Relaxed crystal structures

FrFeF3 (C2/c), relaxed in HSE06:
{"group": "C2/c", "cell": {"a": 6.479, "b": 11.369, "c": 5.459, "beta": 91.54}, "sites": [["Fr", "4e", 0, 0.3307, 0.25], ["Fe", "4a", 0, 0, 0], ["F", "4e", 0, 0.8587, 0.25], ["F", "8f", 0.2097, 0.0684, 0.2335]]}

Cs3FeF5 (C2/c), relaxed in r2SCAN+U:
{"group": "C2/c", "cell": {"a": 14.135, "b": 7.959, "c": 7.351, "beta": 91.89}, "sites": [["Cs", "4e", 0, 0.4504, 0.25], ["Cs", "8f", 0.2191, 0.1954, 0.7567], ["Fe", "4a", 0, 0, 0], ["F", "4e", 0, 0.8833, 0.25], ["F", "8f", 0.1013, 0.1303, 0.0928], ["F", "8f", 0.1619, 0.467, 0.5069]]}

Cs2FeF5 (P4/mmm), relaxed in r2SCAN+U:
{"group": "P4/mmm", "cell": {"a": 6.587, "c": 4.043}, "sites": [["Cs", "2e", 0, 0.5, 0.5], ["Fe", "1a", 0, 0, 0], ["F", "1b", 0, 0, 0.5], ["F", "4j", 0.2059, 0.2059, 0]]}

FrFeF3 (C2/m), relaxed in r2SCAN+U:
{"group": "C2/m", "cell": {"a": 11.029, "b": 6.378, "c": 8.6, "beta": 117.68}, "sites": [["Fr", "2a", 0, 0, 0], ["Fr", "4i", 0.2141, 0, 0.6408], ["Fe", "2d", 0, 0.5, 0.5], ["Fe", "4i", 0.3783, 0, 0.1324], ["F", "2b", 0, 0.5, 0], ["F", "4e", 0.25, 0.25, 0], ["F", "4i", 0.3005, 0, 0.3249], ["F", "8j", 0.0097, 0.2864, 0.3159]]}
